Relaxed crystal structures

LiAlH4 (I41/a), relaxed in PBE:
{"group": "I4_1/a", "origin": 2, "cell": {"a": 4.577, "c": 10.242}, "sites": [["Li", "4a", 0, 0.25, 0.125], ["Al", "4b", 0, 0.25, 0.625], ["H", "16f", 0.1744, -0.0033, 0.7088]]}

LiBe2H5 (P2), relaxed in PBE:
{"group": "P2", "cell": {"a": 5.355, "b": 4.039, "c": 7.164, "beta": 112.23}, "sites": [["Li", "1a", 0, 0.203, 0], ["Li", "1c", 0.5, 0.6913, 0], ["Be", "2e", 0.2932, -0.014, 0.3263], ["Be", "2e", 0.0194, 0.4972, 0.3234], ["H", "1d", 0.5, 0.8644, 0.5], ["H", "1b", 0, 0.3639, 0.5], ["H", "2e", 0.2599, 0.3458, 0.3137], ["H", "2e", 0.0457, 0.8526, 0.3284], ["H", "2e", 0.3183, 0.9218, 0.1395], ["H", "2e", 0.7964, 0.4165, 0.1443]]}

LiBe2H5 (Pmc21), relaxed in PBE:
{"group": "Pmc2_1", "cell": {"a": 2.535, "b": 9.25, "c": 6.511}, "sites": [["Li", "2a", 0, 0.8545, 0.014], ["Be", "2b", 0.5, 0.1481, 0.1127], ["Be", "2b", 0.5, 0.3008, 0.8111], ["H", "2b", 0.5, 0.2908, 0.0303], ["H", "2b", 0.5, 0.1702, 0.3249], ["H", "2b", 0.5, 0.166, 0.7105], ["H", "2a", 0, 0.0671, 0.0546], ["H", "2a", 0, 0.3811, 0.7577]]}

BeH2 (I-42d), relaxed in PBE:
{"group": "I-42d", "cell": {"a": 4.039, "c": 6.069}, "sites": [["Be", "4a", 0, 0, 0], ["H", "8d", 0.1663, 0.25, 0.125]]}

LiBe2H5 (C2221), relaxed in PBE:
{"group": "C222_1", "cell": {"a": 4.067, "b": 15.902, "c": 4.366}, "sites": [["Li", "4b", 0, 0.2409, 0.25], ["Be", "4b", 0, 0.0459, 0.25], ["Be", "4b", 0, 0.6393, 0.25], ["H", "4a", 0.1533, 0, 0], ["H", "8c", 0.2544, 0.0922, 0.4121], ["H", "8c", 0.664, 0.1902, 0.4684]]}

LiBe2H5 (P21), relaxed in PBE:
{"group": "P2_1", "cell": {"a": 3.86, "b": 4.493, "c": 7.951, "beta": 105.86}, "sites": [["Li", "2a", 0.1113, 0.93, 0.389], ["Be", "2a", 0.1205, 0.3082, 0.0857], ["Be", "2a", 0.7083, 0.409, 0.2735], ["H", "2a", 0.0501, 0.9887, 0.0635], ["H", "2a", 0.0742, 0.379, 0.2537], ["H", "2a", 0.496, 0.3249, 0.1026], ["H", "2a", 0.7196, 0.1994, 0.408], ["H", "2a", 0.6787, 0.7014, 0.3273]]}
